Relaxed point defects in GaNbP2SO12 (Cc)

Each is one defect in a periodic cell, named by the atoms that it adds and removes. Nearby atoms may have rearranged, and its site needn't be the most stable one. Unless it was free, the lattice is the bulk crystal's, which may come from another functional.

Hf in place of one Ga atom (Ga5HfNb6O72P12S6, atomic moments summing to 0.9 μB), loosely relaxed in HSE06:
102
Lattice="4.9539 0 -7.3156 -9.8389 0 -7.2246 7.3964 12.8288 -0.0455" pbc="T T T"
O -3.475 1.289 -13.323
O -0.965 5.883 -12.378
P 2.396 8.796 -12.394
O 4.979 12.221 -12.428
P 0.42 5.163 -12.313
S -2.687 0.83 -12.187
O -1.449 1.555 -12.188
O 0.206 3.708 -12.096
O 1.156 9.534 -12.054
O 0.505 12.175 -11.986
O -6.188 1.635 -11.178
O 2.856 7.918 -11.195
O 1.158 5.789 -11.094
O -3.436 0.935 -10.955
Ga -0.023 2.208 -10.963
O -4.345 3.77 -11.025
Ga 0.034 10.622 -10.959
O -1.189 11.675 -9.96
O -0.194 0.595 -9.907
Nb -4.831 2.18 -9.851
O -1.268 3.155 -9.907
Nb 2.547 6.53 -9.925
O -0.472 9.043 -9.901
O 1.445 2.912 -9.709
O 1.534 10.998 -9.69
O -6.052 3.42 -8.855
O 4.095 7.08 -8.91
O 1.267 7.52 -8.946
O 8.538 11.597 -8.917
O -5.507 0.42 -8.833
P 5.454 7.864 -8.808
O -3.327 2.534 -8.659
O 2.269 4.911 -8.686
P -0.134 8.19 -8.726
S 2.119 11.825 -8.658
P 7.332 12.586 -8.728
O 3.502 2.902 -8.599
P -2.031 3.38 -8.642
S 2.15 3.445 -8.59
O -3.818 7.058 -8.574
O 5.168 9.312 -8.609
O 3.529 11.542 -8.592
O -2.345 4.814 -8.429
O -1.113 7.129 -8.406
O 6.118 11.822 -8.375
O 6.158 7.253 -7.568
O 0.396 0.625 -7.475
O 8.922 7.38 -7.458
O 0.136 9.066 -7.468
O -1.295 11.367 -7.468
Hf 4.97 2.128 -7.378
O -1.224 2.825 -7.422
O 7.603 4.924 -7.412
Ga 4.873 10.751 -7.395
O 1.48 11.52 -7.362
O 1.513 3.17 -7.309
Ga -2.48 6.33 -7.32
O 3.562 1.09 -6.366
O 3.658 9.637 -6.42
O -3.794 5.453 -6.259
Nb 7.396 6.438 -6.281
O -2.653 7.967 -6.309
O 6.427 10.103 -6.269
Nb 0.043 10.538 -6.259
Nb 0.047 2.034 -6.207
O 4.801 3.734 -6.178
O 4.508 12.219 -6.164
O -1.04 5.582 -6.099
O -1.278 1.094 -5.253
O 6.017 5.675 -5.239
O 7.344 8.168 -5.225
O -1.36 9.782 -5.218
O 1.504 9.862 -5.2
O 1.486 1.378 -5.087
P 2.957 9.286 -5.148
S 7.126 9.625 -5.113
P -2.618 0.314 -4.987
P 2.931 0.801 -5.021
O -0.024 3.708 -5.041
O 8.401 10.284 -5.034
P 4.915 4.594 -4.93
S -0.294 5.166 -4.95
O 0.947 5.887 -4.897
O 2.909 7.813 -4.927
O -3.669 1.322 -4.719
O 3.62 5.261 -4.644
O 6.341 9.795 -3.891
O 3.616 10.007 -3.935
O 5.116 12.323 -3.753
O -1.069 5.317 -3.711
Ga 2.454 6.437 -3.695
O 1.296 7.633 -2.738
Nb 4.899 10.74 -2.667
O 2.001 5.014 -2.499
O 3.999 6.975 -2.512
O 4.756 9.04 -1.594
O 6.463 11.2 -1.594
P 7.845 11.903 -1.506
P 2.464 4.1 -1.413
S 4.681 7.568 -1.401
O 0.188 0.547 -1.282
O 1.404 3.064 -1.134

Mo in place of one Nb atom (Ga6MoNb5O72P12S6, charge +1), loosely relaxed in r2SCAN:
102
Lattice="4.9539 0 -7.3156 -9.8389 0 -7.2246 7.3964 12.8288 -0.0455" pbc="T T T"
O -3.552 1.493 -13.264
P 0.511 5.041 -12.376
O -0.898 5.739 -12.392
O 4.749 12.295 -12.379
P 2.374 8.804 -12.33
S -2.756 0.941 -12.201
O -1.438 1.527 -12.224
O 0.342 3.577 -12.144
O 1.278 9.699 -11.896
O 1.274 5.708 -11.199
O -6.112 1.48 -11.118
O -4.558 3.606 -11.076
O 2.887 7.944 -11.137
Ga -0.023 2.144 -10.957
Ga -0.041 10.696 -10.955
O -3.424 1.142 -10.877
O -1.349 3.205 -10.054
Mo -4.862 2.204 -9.897
Nb 2.544 6.49 -9.907
O -0.439 0.626 -9.838
O -0.432 9.173 -9.84
O 1.388 2.804 -9.668
O 1.402 11.408 -9.681
O -6.17 3.118 -8.994
O 1.165 7.434 -8.99
O 8.561 11.712 -9.044
O -5.072 0.625 -8.766
O -3.463 2.798 -8.818
O 4.009 7.073 -8.761
P 5.418 7.76 -8.759
P -2 3.485 -8.738
O 2.312 4.825 -8.747
P -0.1 8.301 -8.674
P 7.298 12.58 -8.721
O 3.511 2.763 -8.631
S 2.185 3.348 -8.599
O -3.876 7.035 -8.595
O 3.529 11.388 -8.643
S 2.198 11.944 -8.612
O -2.202 4.938 -8.5
O 5.275 9.227 -8.528
O 6.199 11.691 -8.286
O -1.198 7.404 -8.244
O -1.29 2.793 -7.557
O 6.187 7.079 -7.582
O 0.408 0.62 -7.477
O 0.406 9.179 -7.484
O -1.206 11.403 -7.547
Ga 4.891 2.116 -7.373
O 1.53 3.164 -7.287
Ga -2.514 6.403 -7.295
O 8.948 7.426 -7.333
Ga 4.898 10.668 -7.346
O 1.549 11.813 -7.302
O 3.596 9.608 -6.451
O 3.615 1.083 -6.393
O -3.777 5.313 -6.377
Nb 7.48 6.343 -6.294
Nb 0.053 10.625 -6.252
Nb 0.051 2.062 -6.249
O 4.511 3.647 -6.239
O -2.911 7.938 -6.185
O 4.501 12.203 -6.236
O 6.313 10.01 -6.052
O -1.067 5.77 -6.022
O -1.317 1.126 -5.332
O 6.13 5.341 -5.346
O -1.316 9.682 -5.337
P 2.93 0.797 -5.098
O 1.538 1.498 -5.079
O -0.181 3.73 -5.124
P 4.836 4.523 -5.08
O 7.249 7.991 -5.144
P 2.939 9.337 -5.129
O 1.536 10.046 -5.133
P -2.576 0.237 -5.016
S -0.278 5.214 -4.953
O 1.058 5.772 -4.987
S 7.118 9.477 -4.986
O 8.44 10.066 -5.033
O 2.778 7.871 -4.89
O 10.207 12.17 -4.877
O -3.688 1.117 -4.591
O 3.748 5.41 -4.624
O 3.716 9.994 -3.953
O 5.339 12.211 -3.869
Ga 2.413 6.442 -3.697
O 6.479 9.646 -3.669
O -0.914 5.39 -3.635
O 1.132 7.473 -2.757
O 8.524 11.776 -2.819
O 2.072 4.856 -2.605
Nb 4.978 10.756 -2.644
O 3.841 7.058 -2.402
O 4.743 9.091 -1.489
O 6.451 11.346 -1.502
P 7.852 12.047 -1.505
P 2.379 4.021 -1.411
S 4.637 7.613 -1.336
O 0.294 0.685 -1.231
O 1.306 3.095 -0.989
O 2.904 4.859 -0.226

Mo in place of one Nb atom (Ga6MoNb5O72P12S6, charge -1, atomic moments summing to 1.8 μB), loosely relaxed in r2SCAN:
102
Lattice="4.9539 0 -7.3156 -9.8389 0 -7.2246 7.3964 12.8288 -0.0455" pbc="T T T"
O -3.547 1.332 -13.302
O 3.538 9.882 -12.482
P 2.388 8.828 -12.379
O 5.021 12.297 -12.42
P 0.439 5.162 -12.282
O -0.986 5.804 -12.311
S -2.721 0.918 -12.198
O -1.482 1.672 -12.202
O 0.333 3.684 -12.105
O 0.462 12.129 -12.117
O 1.106 9.491 -12.023
O -6.126 1.551 -11.262
O 2.875 7.927 -11.202
O -4.294 3.705 -11.067
O 1.146 5.798 -11.048
Ga 0.001 10.675 -10.963
O -3.43 0.963 -10.91
Ga -0.038 2.22 -10.943
O -1.299 3.24 -9.959
O -0.335 0.609 -9.9
Mo -4.85 2.157 -9.907
Nb 2.538 6.556 -9.88
O -0.511 9.152 -9.827
O 1.549 11.039 -9.766
O 1.425 2.881 -9.659
O -6.171 3.231 -8.985
O 8.504 11.625 -8.99
O 1.249 7.597 -8.931
O -5.464 0.429 -8.796
O 4.056 7.148 -8.818
P 5.459 7.853 -8.811
O -3.357 2.529 -8.69
P -2.07 3.395 -8.678
O 2.314 4.903 -8.699
P -0.169 8.241 -8.692
S 2.146 11.823 -8.692
P 7.31 12.607 -8.727
O 3.536 2.855 -8.603
S 2.203 3.413 -8.567
O -3.853 7.049 -8.586
O 5.282 9.323 -8.59
O 3.56 11.489 -8.644
O -1.139 7.137 -8.458
O -2.393 4.822 -8.394
O 6.141 11.832 -8.254
O 6.224 7.202 -7.629
O 0.476 0.655 -7.528
O -1.219 2.819 -7.492
O -1.254 11.458 -7.478
O 0.06 9.045 -7.383
Ga 4.848 10.726 -7.366
O 1.515 11.451 -7.398
Ga 4.909 2.131 -7.329
O 1.544 3.213 -7.261
Ga -2.482 6.372 -7.318
O 8.985 7.452 -7.306
O 3.581 1.03 -6.491
O 3.616 9.573 -6.454
Nb 7.422 6.359 -6.302
O -2.604 8.043 -6.334
Nb 0.07 2.048 -6.241
O 4.559 3.633 -6.184
O -3.802 5.541 -6.224
Nb 0.028 10.61 -6.228
O 4.406 12.186 -6.166
O -1.042 5.673 -6.072
O 6.312 10.077 -6.114
O -1.301 1.055 -5.355
O 6.006 5.505 -5.4
O 7.265 8.084 -5.17
O 1.51 9.9 -5.159
P 2.979 0.772 -5.133
O 1.528 1.392 -5.138
P 2.951 9.276 -5.136
P -2.625 0.289 -5.013
O -0.148 3.698 -5.043
P 4.869 4.472 -4.974
S 7.102 9.552 -5.03
O 8.397 10.198 -5.031
S -0.296 5.182 -4.94
O 1.018 5.787 -4.94
O 2.872 7.802 -4.89
O -3.681 1.268 -4.66
O 3.691 5.276 -4.54
O 3.687 9.986 -3.958
O 5.199 12.297 -3.803
O -1.011 5.388 -3.666
Ga 2.432 6.388 -3.662
O 6.426 9.725 -3.728
O 1.179 7.572 -2.808
O 8.631 11.789 -2.751
Nb 4.956 10.768 -2.642
O 1.938 4.937 -2.494
O 3.851 7.065 -2.37
O 6.471 11.35 -1.556
O 4.774 9.097 -1.496
P 7.868 12.076 -1.491
P 2.393 4.008 -1.4
O 0.258 0.712 -1.265
S 4.655 7.616 -1.312
O 1.311 3.094 -0.946
O 2.842 4.9 -0.175

Mo in place of one Nb atom (Ga6MoNb5O72P12S6, charge -3), loosely relaxed in r2SCAN:
102
Lattice="4.9539 0 -7.3156 -9.8389 0 -7.2246 7.3964 12.8288 -0.0455" pbc="T T T"
O -3.518 1.461 -13.287
P 0.509 5.037 -12.395
O -0.897 5.717 -12.373
O 4.822 12.29 -12.416
O -1.395 1.539 -12.274
P 2.373 8.811 -12.345
S -2.712 0.934 -12.211
O 0.387 3.565 -12.161
O 1.219 9.65 -11.924
O 1.301 5.7 -11.241
O 2.904 7.984 -11.152
O -6.102 1.434 -11.149
O -4.423 3.725 -11.115
Ga -0.037 2.143 -10.96
Ga -0.026 10.714 -10.957
O -3.333 1.078 -10.891
O -1.307 3.248 -10.075
Mo -4.807 2.18 -9.901
Nb 2.56 6.491 -9.925
O -0.461 0.639 -9.825
O -0.467 9.196 -9.837
O 1.395 2.804 -9.666
O 1.379 11.358 -9.653
O 8.508 11.669 -9.08
O -6.252 3.124 -8.957
O 1.107 7.403 -9.031
O -3.374 2.783 -8.761
P -1.987 3.49 -8.754
O 4.033 7.094 -8.772
P 5.434 7.79 -8.793
O 3.528 2.757 -8.663
O 2.306 4.82 -8.727
P -0.114 8.296 -8.687
O 3.508 11.317 -8.662
P 7.291 12.565 -8.723
O -5.163 0.555 -8.613
S 2.206 3.347 -8.6
O -3.874 7.017 -8.63
O 5.275 9.26 -8.567
S 2.185 11.927 -8.591
O -2.131 4.96 -8.505
O -1.256 7.435 -8.28
O 6.15 11.708 -8.311
O -1.187 2.836 -7.589
O 6.229 7.148 -7.633
O -1.176 11.415 -7.578
O 0.425 0.55 -7.478
O 0.404 9.112 -7.483
Ga 4.862 10.683 -7.367
Ga 4.908 2.161 -7.338
O 1.587 3.143 -7.281
Ga -2.519 6.396 -7.314
O 8.993 7.412 -7.323
O 1.585 11.647 -7.264
O 3.601 9.571 -6.456
O 3.629 1.062 -6.423
O -3.795 5.306 -6.41
Nb 0.083 2.063 -6.272
Nb 7.473 6.32 -6.322
Nb 0.087 10.621 -6.27
O 4.471 3.676 -6.237
O -2.927 7.917 -6.188
O 4.46 12.183 -6.224
O 6.303 10.017 -6.06
O -1.089 5.755 -6.017
O -1.374 1.156 -5.364
O 6.029 5.462 -5.425
O -1.372 9.718 -5.367
P 2.966 0.789 -5.097
O 1.552 1.464 -5.105
O -0.179 3.74 -5.081
O 7.259 8.017 -5.135
P 2.948 9.301 -5.126
O 1.541 9.98 -5.105
O 8.437 10.103 -5.055
P -2.581 0.248 -5.024
P 4.833 4.521 -5.038
S -0.277 5.211 -4.953
O 1.044 5.804 -5.019
S 7.126 9.484 -4.998
O 2.81 7.831 -4.897
O 10.223 12.14 -4.928
O -3.733 1.08 -4.59
O 3.682 5.387 -4.648
O 3.738 9.96 -3.967
O 5.353 12.242 -3.882
Ga 2.412 6.4 -3.691
O 6.504 9.672 -3.674
O -0.89 5.418 -3.631
O 1.132 7.524 -2.807
O 8.52 11.807 -2.84
Nb 5.004 10.759 -2.656
O 1.978 4.918 -2.561
O 3.828 7.104 -2.396
O 6.469 11.367 -1.496
P 7.867 12.071 -1.509
P 2.379 3.993 -1.434
O 4.77 9.097 -1.446
S 4.648 7.624 -1.33
O 0.309 0.708 -1.227
O 1.212 3.167 -1.008
O 2.856 4.858 -0.22

Mo in place of one Nb atom (Ga6MoNb5O72P12S6, charge -2, atomic moments summing to 2.8 μB), loosely relaxed in r2SCAN:
102
Lattice="4.9539 0 -7.3156 -9.8389 0 -7.2246 7.3964 12.8288 -0.0455" pbc="T T T"
O -3.54 1.311 -13.314
O 3.524 9.905 -12.487
P 2.395 8.831 -12.376
O 5.065 12.3 -12.439
P 0.443 5.172 -12.278
O -0.987 5.799 -12.3
S -2.704 0.914 -12.208
O -1.477 1.69 -12.227
O 0.353 3.692 -12.098
O 0.474 12.117 -12.13
O 1.098 9.473 -12.034
O -6.177 1.565 -11.273
O 2.895 7.945 -11.203
O -4.275 3.713 -11.068
O 1.15 5.815 -11.048
Ga 0.004 10.672 -10.977
O -3.393 0.943 -10.918
Ga -0.051 2.226 -10.941
O -1.29 3.263 -9.956
O -1.203 11.784 -9.978
O -0.36 0.613 -9.909
Mo -4.827 2.138 -9.913
Nb 2.552 6.554 -9.878
O -0.518 9.152 -9.832
O 1.544 11.003 -9.767
O 1.423 2.874 -9.644
O -6.168 3.258 -8.955
O 8.47 11.618 -8.998
O 1.258 7.618 -8.924
O -5.478 0.399 -8.816
O 4.072 7.155 -8.817
P 5.471 7.864 -8.809
P -2.07 3.405 -8.67
O 2.299 4.902 -8.683
P -0.159 8.244 -8.697
O 3.554 11.465 -8.655
S 2.141 11.801 -8.702
P 7.295 12.609 -8.736
O -3.321 2.527 -8.632
O 3.543 2.863 -8.605
S 2.206 3.413 -8.557
O -3.838 7.084 -8.581
O 5.29 9.335 -8.593
O -1.126 7.139 -8.457
O -2.384 4.843 -8.404
O 6.114 11.852 -8.253
O 6.234 7.222 -7.624
O 0.464 0.657 -7.543
O -1.178 2.872 -7.488
O -1.247 11.465 -7.482
O 0.048 9.052 -7.388
Ga 4.842 10.734 -7.362
O 1.52 11.428 -7.405
Ga 4.907 2.123 -7.326
Ga -2.474 6.375 -7.323
O 8.993 7.417 -7.301
O 1.566 3.201 -7.245
O 3.57 1.022 -6.503
O 3.61 9.562 -6.463
Nb 7.419 6.352 -6.295
O -2.579 8.043 -6.331
Nb 0.066 2.049 -6.249
O 4.578 3.634 -6.185
O -3.802 5.557 -6.221
Nb 0.03 10.614 -6.231
O 4.382 12.178 -6.153
O -1.045 5.643 -6.068
O 6.304 10.079 -6.111
O -1.33 1.069 -5.377
O 5.982 5.533 -5.386
O 1.502 1.343 -5.162
O 7.276 8.092 -5.174
O 1.504 9.876 -5.165
P 2.974 0.769 -5.135
P 2.952 9.268 -5.139
P -2.638 0.294 -5.009
O -0.119 3.696 -5.012
P 4.871 4.467 -4.965
S 7.101 9.556 -5.029
O 8.392 10.212 -5.038
S -0.289 5.174 -4.933
O 1.012 5.808 -4.938
O 2.885 7.792 -4.888
O -3.705 1.268 -4.664
O 3.672 5.253 -4.543
O 3.683 9.988 -3.971
O 5.198 12.329 -3.796
O -1.007 5.388 -3.662
Ga 2.439 6.379 -3.652
O 6.431 9.719 -3.726
O 1.196 7.588 -2.804
Nb 4.952 10.769 -2.647
O 1.917 4.947 -2.48
O 3.867 7.036 -2.365
O 6.477 11.339 -1.553
O 4.725 9.094 -1.474
P 7.867 12.071 -1.497
P 2.388 3.992 -1.406
O 0.252 0.707 -1.273
S 4.655 7.617 -1.306
O 1.293 3.085 -0.96
O 2.785 4.894 -0.156

Mo in place of one Nb atom (Ga6MoNb5O72P12S6, atomic moments summing to 0.9 μB), loosely relaxed in r2SCAN:
102
Lattice="4.9539 0 -7.3156 -9.8389 0 -7.2246 7.3964 12.8288 -0.0455" pbc="T T T"
O -3.556 1.337 -13.295
O 3.55 9.887 -12.472
P 2.391 8.838 -12.366
O 5.021 12.303 -12.41
P 0.447 5.159 -12.28
O -0.979 5.802 -12.319
S -2.721 0.918 -12.2
O -1.491 1.681 -12.194
O 0.33 3.681 -12.101
O 0.468 12.151 -12.073
O 1.117 9.515 -12.012
O -6.092 1.541 -11.223
O 2.874 7.935 -11.192
O -4.368 3.607 -11.107
O 1.148 5.797 -11.046
O -3.438 0.964 -10.905
Ga -0.024 2.213 -10.946
Ga -0.009 10.658 -10.946
O -1.319 3.227 -9.961
O -1.206 11.784 -9.969
O -0.337 0.618 -9.892
Mo -4.859 2.145 -9.932
Nb 2.539 6.557 -9.878
O -0.503 9.143 -9.82
O 1.554 11.088 -9.768
O 1.411 2.884 -9.662
O -6.158 3.206 -8.993
O 8.516 11.637 -8.991
O 1.254 7.59 -8.92
O -5.425 0.485 -8.835
O -3.435 2.596 -8.792
O 4.056 7.14 -8.813
P 5.457 7.846 -8.802
P -2.06 3.409 -8.675
O 2.315 4.897 -8.698
P -0.161 8.235 -8.684
S 2.161 11.849 -8.69
P 7.317 12.607 -8.726
O 3.518 2.837 -8.596
S 2.191 3.412 -8.57
O -3.85 7.06 -8.578
O 5.286 9.316 -8.581
O 3.572 11.529 -8.638
O -2.415 4.821 -8.394
O -1.133 7.136 -8.439
O 6.153 11.829 -8.248
O 6.215 7.18 -7.616
O 0.478 0.666 -7.523
O -1.298 2.769 -7.488
O -1.259 11.458 -7.47
Ga 4.918 2.125 -7.358
O 0.074 9.057 -7.384
Ga 4.863 10.722 -7.36
O 1.511 11.537 -7.403
O 1.512 3.214 -7.269
Ga -2.486 6.392 -7.304
O 8.976 7.439 -7.311
O 3.594 1.051 -6.461
O 3.615 9.578 -6.464
Nb 7.435 6.36 -6.301
O -2.603 8.056 -6.323
Nb 0.067 2.045 -6.235
O 4.546 3.627 -6.207
O -3.794 5.535 -6.223
Nb 0.022 10.61 -6.226
O 4.422 12.187 -6.167
O -1.042 5.672 -6.084
O 6.318 10.069 -6.11
O 6.034 5.458 -5.371
O -1.286 1.053 -5.345
O 7.27 8.072 -5.173
O 1.515 9.912 -5.174
P 2.96 0.772 -5.136
O 1.541 1.424 -5.103
O -0.155 3.699 -5.063
P 2.954 9.283 -5.145
P -2.615 0.279 -5.005
P 4.855 4.481 -5.014
S 7.106 9.543 -5.025
O 8.402 10.189 -5.024
S -0.299 5.187 -4.948
O 1.017 5.787 -4.945
O 2.871 7.81 -4.894
O -3.669 1.263 -4.658
O 3.696 5.278 -4.545
O 3.688 9.995 -3.966
O 5.215 12.291 -3.8
O -1.012 5.386 -3.675
Ga 2.426 6.403 -3.668
O 6.429 9.708 -3.724
O 1.183 7.565 -2.795
Nb 4.956 10.756 -2.645
O 1.964 4.92 -2.515
O 3.859 7.035 -2.374
O 6.469 11.333 -1.551
O 4.747 9.089 -1.503
P 7.86 12.063 -1.488
P 2.4 4.011 -1.403
O 0.244 0.7 -1.266
S 4.651 7.609 -1.317
O 1.33 3.08 -0.958
O 2.856 4.89 -0.182

Mo in place of one Nb atom (Ga6MoNb5O72P12S6, charge +1), loosely relaxed in HSE06:
102
Lattice="4.9539 0 -7.3156 -9.8389 0 -7.2246 7.3964 12.8288 -0.0455" pbc="T T T"
O -3.477 1.498 -13.327
P 0.505 5.064 -12.353
O -0.895 5.77 -12.429
O 4.74 12.306 -12.402
P 2.383 8.825 -12.324
S -2.758 0.943 -12.223
O -1.445 1.513 -12.172
O 0.316 3.607 -12.12
O 1.273 9.728 -11.952
O -6.156 1.501 -11.073
O -4.624 3.618 -11.056
O 1.217 5.735 -11.15
O 2.821 7.958 -11.109
O -3.494 1.157 -10.952
Ga 0.002 2.14 -10.956
Ga -0.023 10.699 -10.953
O -1.293 3.185 -9.995
Mo -4.89 2.218 -9.893
Nb 2.519 6.493 -9.902
O -0.353 0.607 -9.835
O -0.353 9.153 -9.849
O 1.471 2.787 -9.733
O 1.461 11.404 -9.732
O 8.592 11.691 -8.973
O -3.46 2.772 -8.871
O -6.146 3.107 -8.94
O 1.194 7.423 -8.922
O -5.064 0.614 -8.8
O 2.31 4.808 -8.776
O 4.011 7.03 -8.798
P -2.002 3.466 -8.717
P 5.408 7.729 -8.736
P -0.088 8.287 -8.668
P 7.309 12.552 -8.713
O 3.51 2.772 -8.584
S 2.189 3.34 -8.624
O -3.882 7.039 -8.552
O 3.514 11.392 -8.594
S 2.193 11.944 -8.632
O -2.231 4.91 -8.474
O 5.234 9.188 -8.51
O 6.195 11.65 -8.36
O -1.201 7.385 -8.303
O -1.339 2.766 -7.517
O 6.134 7.054 -7.53
O 0.342 9.17 -7.455
O -1.264 11.377 -7.501
O 0.338 0.59 -7.438
Ga 4.915 2.112 -7.369
O 1.465 3.144 -7.363
O 8.884 7.414 -7.403
O 1.482 11.812 -7.366
Ga -2.491 6.408 -7.291
Ga 4.919 10.663 -7.35
O 3.643 9.632 -6.392
O 3.664 1.11 -6.333
O 4.592 3.671 -6.251
O -3.725 5.343 -6.315
Nb 7.464 6.34 -6.289
Nb 0.029 2.06 -6.248
O -2.84 7.962 -6.191
Nb 0.027 10.626 -6.248
O 4.597 12.218 -6.243
O -1 5.793 -6.077
O 6.385 10.006 -6.122
O -1.292 1.149 -5.262
O 6.162 5.354 -5.285
O -1.287 9.694 -5.275
O -0.183 3.752 -5.16
O 7.259 8.001 -5.17
O 1.535 10.083 -5.173
P 2.92 0.821 -5.078
O 1.537 1.532 -5.118
P 4.851 4.546 -5.083
P 2.927 9.365 -5.108
P -2.563 0.254 -5.011
S -0.281 5.225 -4.976
S 7.118 9.477 -5.013
O 8.432 10.059 -4.989
O 1.048 5.771 -4.941
O 2.734 7.908 -4.868
O 10.168 12.201 -4.858
O -3.699 1.131 -4.657
O 3.754 5.448 -4.694
O 3.661 10.02 -3.905
O 5.277 12.226 -3.838
O -0.984 5.406 -3.705
Ga 2.438 6.446 -3.702
O 6.409 9.654 -3.746
O 8.565 11.75 -2.76
O 1.182 7.438 -2.693
O 2.152 4.839 -2.617
Nb 4.958 10.757 -2.64
O 3.911 7.05 -2.461
O 4.748 9.076 -1.514
O 6.45 11.304 -1.537
P 7.838 12.022 -1.484
P 2.381 4.009 -1.41
S 4.639 7.607 -1.36
O 0.247 0.652 -1.208
O 1.299 3.072 -1.052
O 2.84 4.851 -0.204

Mo in place of one Nb atom (Ga6MoNb5O72P12S6, atomic moments summing to 0.9 μB), loosely relaxed in HSE06:
102
Lattice="4.9539 0 -7.3156 -9.8389 0 -7.2246 7.3964 12.8288 -0.0455" pbc="T T T"
O -3.488 1.377 -13.349
O -0.954 5.801 -12.388
O 4.943 12.301 -12.416
P 0.457 5.132 -12.306
P 2.395 8.846 -12.334
S -2.741 0.921 -12.217
O -1.497 1.635 -12.146
O 0.304 3.664 -12.102
O 1.194 9.648 -12.008
O -6.143 1.544 -11.125
O -4.503 3.679 -11.055
O 1.146 5.787 -11.076
O 2.808 7.956 -11.127
O -3.509 1.009 -10.968
Ga -0.012 2.186 -10.952
Ga 0 10.686 -10.932
O -0.302 0.616 -9.856
Mo -4.875 2.179 -9.906
O -1.261 3.212 -9.929
Nb 2.516 6.516 -9.889
O -1.207 11.752 -9.922
O -0.389 9.117 -9.85
O 1.473 2.839 -9.74
O 1.536 11.245 -9.75
O 8.574 11.665 -8.954
O -6.165 3.16 -8.91
O 4.062 7.048 -8.864
O 1.25 7.492 -8.876
O -3.431 2.641 -8.847
P 5.437 7.795 -8.776
O -5.302 0.553 -8.746
P -2.043 3.423 -8.678
O 2.324 4.837 -8.743
P -0.115 8.248 -8.671
P 7.318 12.57 -8.717
O 3.502 2.783 -8.578
S 2.19 3.364 -8.617
O 5.196 9.248 -8.555
O 3.543 11.496 -8.577
S 2.168 11.911 -8.64
O -3.837 7.104 -8.542
O -2.368 4.843 -8.417
O -1.156 7.231 -8.393
O 6.168 11.715 -8.363
O 6.149 7.144 -7.559
O -1.342 2.762 -7.467
O 0.357 0.601 -7.445
Ga 4.929 2.123 -7.36
O 1.455 3.157 -7.361
O 8.903 7.402 -7.416
O 0.173 9.115 -7.415
Ga 4.898 10.701 -7.362
O -1.302 11.417 -7.437
O 1.468 11.624 -7.381
Ga -2.481 6.396 -7.295
O 3.637 1.093 -6.373
O 3.644 9.64 -6.401
Nb 7.419 6.34 -6.304
Nb 0.04 2.057 -6.232
O 4.621 3.644 -6.226
O -3.756 5.463 -6.243
O -2.682 8.016 -6.25
O 6.399 10.038 -6.176
Nb 0.024 10.616 -6.231
O 4.579 12.221 -6.202
O -0.996 5.684 -6.136
O 6.061 5.466 -5.323
O -1.285 1.142 -5.243
O 7.294 8.06 -5.19
O -1.321 9.794 -5.172
O 1.515 9.974 -5.179
P 2.942 0.814 -5.087
O 1.537 1.491 -5.122
O -0.109 3.736 -5.105
P 2.942 9.336 -5.115
P -2.582 0.285 -4.993
P 4.841 4.514 -5.034
S -0.295 5.208 -4.979
S 7.113 9.521 -5.045
O 8.398 10.162 -4.974
O 0.989 5.846 -4.91
O 2.842 7.871 -4.868
O 10.223 12.198 -4.827
O -3.707 1.197 -4.686
O 3.662 5.345 -4.695
O 3.638 10.047 -3.921
O 6.358 9.69 -3.798
O 5.224 12.279 -3.795
O -1.067 5.384 -3.747
Ga 2.456 6.418 -3.683
O 1.252 7.547 -2.719
O 2.059 4.894 -2.559
Nb 4.944 10.762 -2.649
O 3.97 6.984 -2.467
O 4.708 9.069 -1.56
O 6.465 11.281 -1.564
P 7.84 12.027 -1.457
P 2.388 3.99 -1.416
S 4.654 7.596 -1.366
O 0.2 0.653 -1.225
O 1.28 3.072 -1.053
O 2.771 4.865 -0.171
